Relaxed structures from a DFT study of S on Mo's site in free-standing monolayer MoS2 (2H) under 2% biaxial compression

They can include metastable forms and reference structures, such as a clean host or a free molecule. Learned potentials proposed many of the starting structures, and made any amorphous part.

A slab (Mo35S73, charge -1, net moment 1 μB), relaxed in HSE06:
108
Lattice="18.5239 0 0 -9.262 16.0422 0 0 0 19" pbc="T T F"
S -0.018 1.838 7.921
S 3.095 1.787 7.927
S 6.182 1.786 7.932
S 9.266 1.783 7.932
S 12.35 1.779 7.932
S 15.439 1.763 7.942
S -1.544 4.486 7.919
S 1.55 4.481 7.926
S 4.638 4.461 7.932
S 7.724 4.459 7.932
S 10.811 4.458 7.932
S 13.898 4.455 7.934
S -3.088 7.137 7.93
S 0 7.141 7.929
S 3.088 7.136 7.93
S 6.177 7.133 7.932
S 9.266 7.133 7.932
S 12.352 7.131 7.932
S -4.625 9.8 7.93
S -1.544 9.804 7.929
S 1.538 9.803 7.929
S 4.621 9.8 7.929
S 7.716 9.805 7.932
S 10.808 9.807 7.934
S -6.15 12.462 7.919
S -3.078 12.472 7.929
S -0.003 12.473 7.929
S 3.072 12.469 7.928
S 6.15 12.461 7.931
S 9.246 12.487 7.941
S -7.682 15.108 7.923
S -4.607 15.144 7.926
S -1.538 15.149 7.93
S 1.536 15.145 7.929
S 4.604 15.138 7.931
S 7.665 15.12 7.943
Mo 6.186 0 9.5
S 0.598 0.345 9.502
Mo -1.574 2.727 9.5
Mo 1.551 2.725 9.5
Mo 4.641 2.68 9.5
Mo 7.724 2.676 9.5
Mo 10.808 2.675 9.5
Mo 13.893 2.669 9.5
Mo 9.267 5.35 9.5
Mo 12.354 5.349 9.5
Mo -3.083 5.363 9.5
Mo 0.005 5.364 9.5
Mo 3.093 5.358 9.5
Mo 6.18 5.351 9.5
Mo -4.628 8.023 9.5
Mo -1.545 8.026 9.5
Mo 1.543 8.026 9.5
Mo 4.629 8.021 9.5
Mo 7.72 8.022 9.5
Mo 10.809 8.023 9.5
Mo -6.16 10.69 9.5
Mo -3.084 10.692 9.5
Mo -0.004 10.693 9.5
Mo 3.077 10.689 9.5
Mo 6.158 10.682 9.5
Mo 9.258 10.696 9.5
Mo 10.834 13.314 9.5
Mo -4.615 13.365 9.5
Mo -1.541 13.366 9.5
Mo 1.533 13.362 9.5
Mo 4.606 13.354 9.5
Mo 7.684 13.362 9.5
Mo -6.127 16.023 9.5
Mo -0.001 16.04 9.5
Mo 3.068 16.034 9.5
Mo 6.152 16.013 9.5
S -0.018 1.838 11.079
S 3.095 1.787 11.073
S 6.182 1.786 11.068
S 9.266 1.783 11.067
S 12.35 1.779 11.068
S 15.439 1.763 11.058
S -1.544 4.486 11.081
S 1.55 4.481 11.073
S 4.638 4.461 11.068
S 7.724 4.459 11.068
S 10.811 4.457 11.067
S 13.898 4.455 11.066
S -3.088 7.137 11.071
S 0 7.141 11.071
S 3.088 7.136 11.07
S 6.177 7.133 11.067
S 9.266 7.133 11.067
S 12.352 7.131 11.068
S -4.625 9.8 11.071
S -1.544 9.804 11.071
S 1.538 9.803 11.071
S 4.621 9.8 11.071
S 7.715 9.805 11.068
S 10.808 9.807 11.066
S -6.15 12.462 11.081
S -3.078 12.472 11.071
S -0.003 12.473 11.071
S 3.072 12.469 11.072
S 6.151 12.461 11.069
S 9.245 12.487 11.058
S -7.682 15.109 11.077
S -4.607 15.144 11.073
S -1.538 15.149 11.07
S 1.535 15.145 11.071
S 4.604 15.138 11.069
S 7.666 15.12 11.056

A slab (Mo35S73, charge -2), relaxed in r2SCAN+rVV10:
108
Lattice="18.6531 0 0 -9.3265 16.154 0 0 0 19" pbc="T T F"
S -0.032 1.84 7.905
S 3.103 1.791 7.921
S 6.218 1.794 7.922
S 9.33 1.793 7.923
S 12.44 1.791 7.923
S 15.548 1.775 7.935
S -1.555 4.517 7.899
S 1.553 4.507 7.918
S 4.664 4.487 7.923
S 7.776 4.488 7.922
S 10.888 4.488 7.924
S 13.998 4.487 7.924
S -3.107 7.186 7.921
S -0.001 7.189 7.92
S 3.108 7.184 7.921
S 6.218 7.182 7.923
S 9.331 7.184 7.923
S 12.44 7.181 7.922
S -4.657 9.869 7.92
S -1.554 9.872 7.918
S 1.549 9.871 7.919
S 4.657 9.873 7.92
S 7.771 9.877 7.923
S 10.885 9.878 7.924
S -6.193 12.548 7.898
S -3.101 12.558 7.919
S -0.002 12.559 7.919
S 3.094 12.555 7.915
S 6.205 12.564 7.926
S 9.311 12.575 7.934
S -7.751 15.206 7.906
S -4.647 15.245 7.917
S 1.553 15.25 7.92
S 4.657 15.245 7.926
S 7.721 15.226 7.895
S -1.55 15.252 7.921
S 0.58 0.334 9.501
Mo 1.544 2.739 9.498
Mo 4.666 2.693 9.498
Mo 7.774 2.692 9.498
Mo 10.884 2.691 9.498
Mo 13.992 2.69 9.499
Mo -1.588 2.759 9.5
Mo -3.097 5.399 9.499
Mo -0.002 5.4 9.499
Mo 3.11 5.392 9.498
Mo 6.219 5.386 9.498
Mo 9.331 5.386 9.498
Mo 12.442 5.387 9.498
Mo -4.658 8.079 9.498
Mo -1.554 8.084 9.499
Mo 1.551 8.082 9.498
Mo 4.661 8.078 9.498
Mo 7.773 8.079 9.498
Mo 10.887 8.08 9.498
Mo -6.199 10.771 9.498
Mo -3.103 10.765 9.498
Mo -0.003 10.767 9.498
Mo 3.098 10.765 9.498
Mo 6.203 10.765 9.498
Mo 9.326 10.771 9.498
Mo -7.732 13.398 9.499
Mo 4.639 13.447 9.499
Mo -4.651 13.451 9.498
Mo -1.552 13.456 9.498
Mo 1.546 13.454 9.498
Mo 7.757 13.46 9.499
Mo -6.182 16.121 9.498
Mo 3.098 16.143 9.498
Mo 6.21 16.139 9.499
Mo -3.102 16.15 9.498
Mo 0 16.15 9.498
S -0.031 1.838 11.093
S 3.104 1.791 11.076
S 6.219 1.794 11.073
S 9.33 1.793 11.073
S 12.439 1.791 11.074
S 15.547 1.775 11.063
S -1.555 4.517 11.099
S 1.554 4.507 11.079
S 4.664 4.487 11.073
S 7.776 4.488 11.073
S 10.887 4.488 11.072
S 13.997 4.487 11.073
S -3.107 7.187 11.077
S -0.001 7.19 11.078
S 3.108 7.185 11.075
S 6.219 7.182 11.073
S 9.331 7.184 11.072
S 12.44 7.181 11.075
S -4.656 9.869 11.076
S -1.553 9.872 11.078
S 1.549 9.872 11.077
S 4.657 9.873 11.076
S 7.771 9.876 11.074
S 10.885 9.877 11.073
S -6.192 12.548 11.099
S -3.101 12.558 11.077
S -0.003 12.559 11.077
S 3.094 12.555 11.081
S 6.205 12.563 11.071
S 9.311 12.574 11.063
S -7.752 15.207 11.091
S -4.646 15.245 11.079
S 1.552 15.249 11.076
S 4.656 15.245 11.072
S 7.72 15.225 11.105
S -1.55 15.252 11.075

A slab (Mo35S73, charge -2), relaxed in r2SCAN+rVV10:
108
Lattice="18.6531 0 0 -9.3265 16.154 0 0 0 19" pbc="T T F"
S 0.001 1.88 7.865
S -7.698 15.214 7.865
S 7.7 15.215 7.866
S 3.115 1.798 7.973
S 6.223 1.796 7.976
S 9.328 1.797 7.981
S 12.433 1.796 7.976
S 15.541 1.797 7.974
S -1.553 4.509 7.955
S 1.556 4.509 7.955
S 4.667 4.491 7.976
S 7.774 4.488 7.986
S 10.882 4.488 7.986
S 13.989 4.491 7.976
S -3.107 7.187 7.968
S 0.001 7.192 7.964
S 3.11 7.187 7.968
S 6.22 7.179 7.98
S 9.328 7.179 7.986
S 12.435 7.179 7.98
S -4.656 9.869 7.968
S -1.55 9.874 7.966
S 1.553 9.874 7.966
S 4.658 9.869 7.968
S 7.772 9.868 7.976
S 10.884 9.868 7.976
S -6.197 12.554 7.955
S -3.097 12.559 7.964
S 0.001 12.562 7.966
S 3.1 12.559 7.964
S 6.2 12.554 7.956
S 9.327 12.559 7.973
S -4.643 15.247 7.956
S 4.646 15.246 7.956
S -1.547 15.253 7.968
S 1.55 15.253 7.969
S 0.001 0 8.757
Mo -1.556 2.729 9.549
Mo 1.559 2.728 9.549
Mo 4.663 2.692 9.546
Mo 13.992 2.692 9.547
Mo -3.102 5.395 9.542
Mo 0.001 5.401 9.544
Mo 3.105 5.395 9.542
Mo -4.658 8.08 9.548
Mo -1.552 8.084 9.544
Mo 1.554 8.084 9.544
Mo 4.661 8.08 9.549
Mo -6.205 10.77 9.542
Mo -3.101 10.768 9.544
Mo 0.001 10.77 9.546
Mo 3.104 10.767 9.544
Mo 6.207 10.769 9.542
Mo 9.328 10.771 9.546
Mo -7.742 13.441 9.549
Mo 7.744 13.441 9.549
Mo -4.649 13.454 9.544
Mo -1.548 13.458 9.545
Mo 1.551 13.458 9.545
Mo 4.651 13.454 9.545
Mo -6.184 16.14 9.549
Mo -3.102 16.145 9.542
Mo 0.001 16.15 9.549
Mo 3.104 16.144 9.543
Mo 6.187 16.139 9.55
Mo 7.773 2.69 9.558
Mo 10.883 2.69 9.558
Mo 6.216 5.386 9.558
Mo 9.328 5.385 9.563
Mo 12.44 5.386 9.558
Mo 7.771 8.079 9.557
Mo 10.885 8.079 9.557
S 0.001 1.829 11.094
S 3.085 1.781 11.105
S 6.209 1.788 11.126
S 9.328 1.788 11.131
S 12.447 1.788 11.126
S 15.571 1.781 11.106
S -1.547 4.495 11.127
S 1.55 4.495 11.127
S 4.653 4.482 11.126
S 7.769 4.485 11.135
S 10.887 4.485 11.135
S 14.003 4.482 11.126
S -3.102 7.181 11.123
S 0.001 7.188 11.121
S 3.105 7.182 11.123
S 6.213 7.183 11.131
S 9.328 7.185 11.135
S 12.443 7.183 11.131
S -4.658 9.876 11.123
S -1.551 9.873 11.124
S 1.554 9.873 11.124
S 4.661 9.876 11.123
S 7.772 9.885 11.126
S 10.884 9.885 11.126
S -6.207 12.567 11.127
S -3.101 12.561 11.122
S 0.001 12.562 11.124
S 3.103 12.56 11.122
S 6.21 12.566 11.127
S 9.328 12.593 11.106
S -7.743 15.24 11.093
S -4.659 15.248 11.127
S 4.662 15.248 11.128
S 7.746 15.24 11.094
S -1.554 15.252 11.123
S 1.557 15.251 11.124

A slab (Mo35S73, charge -2, net moment 2 μB), relaxed in r2SCAN+rVV10:
108
Lattice="18.6531 0 0 -9.3265 16.154 0 0 0 19" pbc="T T F"
S 3.111 1.794 7.917
S 6.218 1.793 7.925
S 9.331 1.793 7.925
S 12.436 1.792 7.924
S 15.55 1.778 7.936
S -0.032 1.882 7.894
S -1.554 4.522 7.909
S 1.56 4.523 7.904
S 4.662 4.487 7.926
S 7.775 4.488 7.927
S 10.886 4.487 7.924
S 13.995 4.487 7.925
S -3.11 7.188 7.921
S 0.002 7.193 7.921
S 3.109 7.191 7.92
S 6.218 7.183 7.925
S 9.329 7.184 7.924
S 12.438 7.181 7.925
S -4.656 9.867 7.921
S -1.551 9.873 7.923
S 1.552 9.872 7.92
S 4.656 9.87 7.919
S 7.771 9.874 7.924
S 10.885 9.877 7.926
S -6.187 12.548 7.909
S -3.095 12.558 7.921
S 0 12.56 7.92
S 3.096 12.556 7.92
S 6.195 12.551 7.923
S 9.315 12.577 7.936
S -7.714 15.19 7.898
S -4.626 15.24 7.898
S 1.55 15.249 7.919
S 4.64 15.243 7.922
S 7.727 15.231 7.937
S -1.545 15.251 7.921
S 0.686 0.397 9.502
Mo 4.669 2.693 9.5
Mo 7.774 2.688 9.5
Mo 10.883 2.692 9.5
Mo 13.99 2.69 9.501
Mo -1.587 2.755 9.5
Mo 1.536 2.776 9.5
Mo -3.104 5.403 9.501
Mo 0.01 5.405 9.501
Mo 3.11 5.4 9.501
Mo 6.216 5.387 9.5
Mo 9.333 5.388 9.5
Mo 12.439 5.385 9.501
Mo -4.659 8.079 9.501
Mo -1.556 8.082 9.501
Mo 1.555 8.085 9.501
Mo 4.66 8.082 9.501
Mo 7.774 8.078 9.501
Mo 10.883 8.079 9.501
Mo -6.198 10.765 9.501
Mo -3.104 10.764 9.501
Mo 0.002 10.77 9.501
Mo 3.101 10.763 9.501
Mo 6.201 10.759 9.501
Mo 9.325 10.771 9.501
Mo -7.734 13.403 9.5
Mo 4.639 13.447 9.501
Mo -4.64 13.461 9.501
Mo -1.546 13.456 9.501
Mo 1.546 13.456 9.501
Mo 7.737 13.46 9.501
Mo -6.143 16.091 9.5
Mo -3.097 16.146 9.501
Mo 0.003 16.148 9.5
Mo 3.092 16.144 9.5
Mo 6.198 16.123 9.5
S 3.112 1.795 11.084
S 6.218 1.793 11.075
S 9.33 1.793 11.076
S 12.436 1.792 11.077
S 15.55 1.778 11.065
S -0.032 1.88 11.106
S -1.554 4.522 11.092
S 1.561 4.523 11.098
S 4.662 4.487 11.075
S 7.775 4.488 11.073
S 10.886 4.487 11.077
S 13.995 4.487 11.076
S -3.11 7.188 11.08
S 0.002 7.193 11.08
S 3.109 7.191 11.081
S 6.218 7.183 11.076
S 9.329 7.183 11.077
S 12.438 7.181 11.077
S -4.656 9.867 11.08
S -1.551 9.873 11.078
S 1.552 9.873 11.081
S 4.656 9.87 11.082
S 7.77 9.874 11.077
S 10.885 9.877 11.075
S -6.187 12.549 11.092
S -3.095 12.558 11.08
S 0 12.56 11.081
S 3.096 12.556 11.082
S 6.195 12.551 11.078
S 9.315 12.577 11.065
S -7.715 15.19 11.103
S -4.626 15.241 11.103
S 1.55 15.249 11.082
S 4.64 15.243 11.079
S 7.727 15.231 11.064
S -1.545 15.251 11.08

A slab (Mo35S73, charge -2), relaxed in HSE06:
108
Lattice="18.5239 0 0 -9.262 16.0422 0 0 0 19" pbc="T T F"
S -0.027 1.818 7.918
S 3.083 1.779 7.928
S 6.176 1.782 7.933
S 9.265 1.781 7.933
S 12.352 1.778 7.933
S 15.437 1.761 7.944
S -1.543 4.481 7.91
S 1.543 4.473 7.928
S 4.632 4.456 7.933
S 7.722 4.457 7.933
S 10.812 4.457 7.934
S 13.901 4.457 7.934
S -3.085 7.136 7.931
S -0.001 7.138 7.93
S 3.086 7.134 7.931
S 6.175 7.132 7.933
S 9.266 7.134 7.934
S 12.354 7.132 7.932
S -4.625 9.802 7.931
S -1.543 9.804 7.929
S 1.539 9.803 7.93
S 4.625 9.804 7.93
S 7.717 9.807 7.933
S 10.811 9.809 7.934
S -6.153 12.464 7.91
S -3.08 12.472 7.93
S -0.002 12.473 7.93
S 3.074 12.469 7.926
S 6.163 12.477 7.936
S 9.244 12.486 7.943
S -7.702 15.109 7.92
S -4.616 15.141 7.928
S -1.54 15.147 7.931
S 1.542 15.144 7.93
S 4.625 15.14 7.936
S 7.669 15.121 7.903
S 0.568 0.327 9.503
Mo -1.578 2.733 9.5
Mo 1.538 2.716 9.499
Mo 4.633 2.675 9.499
Mo 7.72 2.673 9.5
Mo 10.807 2.673 9.5
Mo 13.894 2.672 9.5
Mo 6.176 5.348 9.5
Mo 9.266 5.349 9.5
Mo 12.355 5.35 9.5
Mo -3.076 5.361 9.5
Mo 0 5.361 9.5
Mo 3.089 5.354 9.5
Mo -4.626 8.024 9.5
Mo -1.543 8.027 9.5
Mo 1.541 8.025 9.5
Mo 4.628 8.022 9.5
Mo 7.719 8.022 9.5
Mo 10.812 8.024 9.5
Mo -6.157 10.696 9.5
Mo -3.082 10.691 9.5
Mo -0.003 10.693 9.5
Mo 3.077 10.69 9.5
Mo 6.16 10.69 9.5
Mo 9.262 10.695 9.5
Mo -7.685 13.308 9.5
Mo -4.619 13.361 9.5
Mo -1.541 13.364 9.5
Mo 1.535 13.361 9.5
Mo 4.607 13.354 9.5
Mo 7.704 13.364 9.5
Mo -6.14 16.016 9.499
Mo -3.081 16.039 9.5
Mo 0 16.038 9.5
Mo 3.076 16.032 9.5
Mo 6.164 16.031 9.5
S -0.027 1.817 11.08
S 3.083 1.78 11.07
S 6.176 1.782 11.066
S 9.265 1.781 11.066
S 12.352 1.778 11.067
S 15.437 1.762 11.056
S -1.543 4.481 11.09
S 1.543 4.473 11.071
S 4.632 4.456 11.066
S 7.722 4.457 11.067
S 10.812 4.456 11.066
S 13.901 4.457 11.066
S -3.085 7.136 11.07
S 0 7.138 11.07
S 3.087 7.134 11.068
S 6.175 7.132 11.066
S 9.266 7.134 11.066
S 12.354 7.132 11.068
S -4.625 9.802 11.07
S -1.543 9.804 11.071
S 1.539 9.803 11.07
S 4.625 9.804 11.069
S 7.716 9.807 11.067
S 10.81 9.809 11.066
S -6.153 12.464 11.09
S -3.08 12.472 11.07
S -0.002 12.473 11.07
S 3.074 12.469 11.074
S 6.163 12.476 11.064
S 9.244 12.486 11.056
S -7.704 15.11 11.079
S -4.616 15.141 11.072
S -1.54 15.147 11.068
S 1.541 15.144 11.07
S 4.625 15.14 11.064
S 7.669 15.121 11.097

A slab (Mo35S73, charge -2), relaxed in HSE06:
108
Lattice="18.5239 0 0 -9.262 16.0422 0 0 0 19" pbc="T T F"
S 0 1.853 7.88
S -7.657 15.116 7.88
S 7.658 15.116 7.879
S 3.097 1.788 7.974
S 6.181 1.784 7.978
S 9.262 1.784 7.982
S 12.343 1.784 7.976
S 15.427 1.788 7.973
S -1.545 4.477 7.955
S 1.545 4.477 7.956
S 4.635 4.461 7.978
S 7.719 4.457 7.988
S 10.804 4.457 7.988
S 13.889 4.461 7.977
S -3.087 7.137 7.968
S 0 7.14 7.965
S 3.088 7.136 7.969
S 6.176 7.128 7.982
S 9.262 7.128 7.988
S 12.348 7.129 7.981
S -4.625 9.8 7.968
S -1.541 9.805 7.966
S 1.541 9.805 7.966
S 4.625 9.799 7.969
S 7.716 9.797 7.977
S 10.808 9.797 7.977
S -6.157 12.466 7.955
S -3.078 12.472 7.964
S 0 12.474 7.966
S 3.078 12.471 7.964
S 6.157 12.466 7.955
S 9.262 12.466 7.973
S -4.612 15.142 7.956
S -1.538 15.147 7.969
S 1.537 15.147 7.968
S 4.612 15.141 7.955
S 0 0 8.782
Mo -1.554 2.709 9.54
Mo 1.554 2.708 9.541
Mo 4.633 2.674 9.54
Mo 13.891 2.674 9.539
Mo -3.082 5.358 9.534
Mo 0 5.361 9.536
Mo 3.082 5.358 9.535
Mo -4.627 8.023 9.541
Mo -1.543 8.027 9.536
Mo 1.543 8.027 9.536
Mo 4.627 8.023 9.542
Mo -6.163 10.694 9.534
Mo -3.081 10.692 9.536
Mo 0 10.695 9.537
Mo 3.081 10.692 9.536
Mo 6.163 10.694 9.534
Mo 9.262 10.693 9.539
Mo -7.693 13.342 9.54
Mo 7.693 13.342 9.54
Mo -4.619 13.362 9.535
Mo -1.539 13.364 9.536
Mo 1.539 13.364 9.535
Mo 4.619 13.361 9.535
Mo -6.139 16.033 9.541
Mo -3.081 16.032 9.535
Mo 0 16.038 9.541
Mo 3.081 16.032 9.534
Mo 6.139 16.033 9.539
Mo 7.719 2.671 9.551
Mo 10.805 2.671 9.551
Mo 6.173 5.349 9.551
Mo 9.262 5.347 9.556
Mo 12.351 5.349 9.551
Mo 7.716 8.022 9.551
Mo 10.808 8.022 9.551
S 0 1.813 11.076
S 3.066 1.77 11.09
S 6.166 1.774 11.111
S 9.262 1.775 11.116
S 12.358 1.774 11.11
S 15.458 1.77 11.089
S -1.538 4.461 11.11
S 1.538 4.462 11.111
S 4.62 4.453 11.111
S 7.714 4.453 11.121
S 10.81 4.453 11.12
S 13.904 4.452 11.11
S -3.082 7.131 11.107
S 0 7.136 11.104
S 3.082 7.132 11.107
S 6.168 7.133 11.116
S 9.262 7.135 11.12
S 12.356 7.133 11.116
S -4.627 9.807 11.106
S -1.542 9.805 11.106
S 1.542 9.805 11.107
S 4.627 9.807 11.107
S 7.716 9.815 11.11
S 10.808 9.815 11.11
S -6.167 12.479 11.11
S -3.082 12.474 11.104
S 0 12.475 11.106
S 3.082 12.474 11.104
S 6.167 12.48 11.11
S 9.262 12.502 11.089
S -7.692 15.135 11.076
S -4.629 15.143 11.11
S -1.545 15.145 11.107
S 1.545 15.145 11.106
S 4.629 15.143 11.109
S 7.691 15.135 11.075

A slab (Mo35S73, charge -2, net moment 2 μB), relaxed in HSE06:
108
Lattice="18.5239 0 0 -9.262 16.0422 0 0 0 19" pbc="T T F"
S 3.082 1.764 7.936
S 6.182 1.773 7.935
S 9.265 1.779 7.932
S 12.341 1.78 7.931
S 15.421 1.77 7.944
S -0.073 1.875 7.9
S 4.63 4.445 7.933
S -1.558 4.505 7.915
S 1.544 4.468 7.928
S 7.719 4.454 7.934
S 10.804 4.461 7.933
S 13.887 4.462 7.934
S -3.092 7.146 7.929
S 0.003 7.138 7.928
S 3.089 7.128 7.93
S 6.177 7.129 7.933
S 9.263 7.138 7.933
S 12.347 7.14 7.932
S -4.623 9.808 7.929
S -1.534 9.798 7.928
S 1.547 9.797 7.929
S 4.628 9.797 7.929
S 7.722 9.813 7.934
S 10.811 9.821 7.936
S -6.143 12.479 7.922
S -3.057 12.459 7.93
S 0.013 12.463 7.927
S 3.081 12.463 7.927
S 6.158 12.466 7.932
S 9.258 12.51 7.944
S -4.538 15.107 7.874
S -1.513 15.136 7.929
S 1.545 15.138 7.927
S 4.601 15.136 7.927
S 7.66 15.134 7.949
S -7.673 15.169 7.965
S 0.556 0.409 9.5
Mo 1.511 2.709 9.5
Mo 4.637 2.665 9.5
Mo 7.723 2.668 9.5
Mo 10.802 2.675 9.5
Mo 13.877 2.675 9.5
Mo 16.916 2.757 9.5
Mo 6.174 5.345 9.5
Mo -3.094 5.375 9.5
Mo 0 5.366 9.5
Mo 3.088 5.35 9.5
Mo 9.261 5.353 9.5
Mo 12.346 5.356 9.5
Mo -4.631 8.032 9.5
Mo -1.541 8.025 9.5
Mo 1.546 8.021 9.5
Mo 4.63 8.017 9.5
Mo 7.72 8.026 9.5
Mo 10.807 8.032 9.5
Mo -6.152 10.703 9.5
Mo -3.071 10.684 9.5
Mo 0.008 10.686 9.5
Mo 3.084 10.684 9.5
Mo 6.162 10.685 9.5
Mo 9.263 10.712 9.5
Mo -7.677 13.341 9.5
Mo -4.584 13.362 9.5
Mo -1.518 13.353 9.5
Mo 1.544 13.355 9.5
Mo 4.609 13.354 9.5
Mo 7.688 13.373 9.5
Mo -5.98 15.963 9.5
Mo -3.052 16.015 9.5
Mo 0.014 16.033 9.5
Mo 3.068 16.032 9.5
Mo 6.137 16.015 9.5
S -7.674 15.169 11.035
S 3.082 1.764 11.063
S 6.182 1.773 11.064
S 9.265 1.779 11.068
S 12.34 1.78 11.068
S 15.421 1.771 11.056
S -0.073 1.876 11.1
S 4.63 4.445 11.067
S -1.558 4.506 11.084
S 1.544 4.468 11.072
S 7.719 4.454 11.066
S 10.804 4.461 11.066
S 13.887 4.462 11.066
S -3.092 7.146 11.07
S 0.003 7.138 11.071
S 3.089 7.128 11.07
S 6.177 7.129 11.066
S 9.263 7.138 11.067
S 12.347 7.139 11.067
S -4.622 9.808 11.071
S -1.533 9.798 11.072
S 1.547 9.797 11.071
S 4.628 9.796 11.071
S 7.721 9.813 11.066
S 10.811 9.821 11.064
S -6.143 12.479 11.078
S -3.057 12.459 11.07
S 0.013 12.463 11.073
S 3.081 12.463 11.073
S 6.158 12.465 11.068
S 9.258 12.51 11.056
S -4.538 15.107 11.126
S -1.513 15.136 11.071
S 1.544 15.138 11.073
S 4.6 15.136 11.073
S 7.659 15.134 11.052

A slab (Mo35S73, charge +2), relaxed in HSE06:
108
Lattice="18.5239 0 0 -9.262 16.0422 0 0 0 19" pbc="T T F"
S -0.017 1.944 7.848
S 15.45 1.744 7.89
S 6.173 1.772 7.939
S 9.259 1.775 7.925
S 12.347 1.775 7.913
S 4.642 4.439 7.905
S 7.723 4.441 7.917
S 10.804 4.446 7.913
S 1.551 4.504 7.874
S 13.887 4.46 7.894
S -1.566 4.556 7.858
S 3.095 7.149 7.892
S 6.181 7.119 7.906
S 9.264 7.116 7.914
S 12.344 7.127 7.913
S -3.102 7.157 7.905
S -0.004 7.173 7.888
S -4.64 9.812 7.926
S -1.553 9.825 7.916
S 1.539 9.822 7.908
S 4.631 9.802 7.911
S 7.722 9.787 7.925
S 10.803 9.793 7.931
S -3.093 12.482 7.944
S -0.009 12.488 7.928
S 3.078 12.471 7.925
S 6.176 12.454 7.937
S 9.263 12.461 7.947
S -4.593 15.131 7.95
S 4.583 15.112 7.908
S -1.544 15.153 7.944
S 1.532 15.151 7.93
S 3.067 1.758 7.956
S -6.186 12.481 7.957
S 7.651 15.125 7.989
S -7.673 15.204 8.027
Mo -1.504 2.769 9.382
Mo -0.002 5.391 9.448
Mo 6.184 -0.001 9.525
Mo 9.263 0.003 9.506
Mo 4.627 2.674 9.499
Mo 7.721 2.668 9.499
Mo 10.808 2.667 9.488
Mo 13.907 2.678 9.459
Mo 1.532 2.771 9.485
Mo 6.175 5.34 9.479
Mo 9.264 5.337 9.485
Mo 12.352 5.34 9.478
Mo 3.099 5.368 9.458
Mo 15.423 5.365 9.466
Mo -1.549 8.039 9.474
Mo 1.544 8.036 9.467
Mo 4.635 8.018 9.473
Mo 7.719 8.002 9.485
Mo 10.804 8.004 9.49
Mo 13.884 8.024 9.487
Mo -3.093 10.694 9.501
Mo -0.003 10.702 9.489
Mo 3.086 10.688 9.487
Mo 6.169 10.669 9.497
Mo 9.258 10.666 9.511
Mo 12.345 10.684 9.508
Mo 4.623 13.349 9.502
Mo 7.699 13.301 9.538
Mo -4.63 13.361 9.529
Mo -1.543 13.37 9.512
Mo 1.538 13.367 9.5
Mo -6.102 16.005 9.535
Mo 3.084 16.036 9.494
Mo 6.087 15.997 9.485
Mo 10.803 13.326 9.551
S 9.225 15.354 9.711
S 12.371 1.794 11.048
S 15.495 1.78 10.985
S 0.025 1.896 10.966
S 13.901 4.448 11.042
S -1.536 4.486 11.021
S 1.551 4.542 11.035
S 4.625 4.468 11.049
S -3.089 7.136 11.045
S 3.088 7.139 11.037
S 6.17 7.117 11.05
S -0.001 7.15 11.036
S 3.054 1.798 11.059
S 6.175 1.797 11.078
S 9.27 1.788 11.071
S 7.718 4.457 11.058
S 10.811 4.451 11.054
S 9.261 7.111 11.059
S 12.35 7.114 11.057
S -4.631 9.79 11.071
S -1.542 9.802 11.06
S 1.541 9.8 11.053
S 4.621 9.781 11.058
S 7.709 9.765 11.069
S 10.806 9.77 11.073
S -6.168 12.441 11.1
S 6.145 12.425 11.086
S 9.255 12.414 11.123
S -3.078 12.462 11.086
S 0.002 12.472 11.073
S 3.075 12.458 11.068
S -4.584 15.128 11.12
S 4.587 15.124 11.086
S 7.597 15.108 11.134
S -1.527 15.151 11.086
S 1.542 15.152 11.071
S -7.638 15.122 11.152
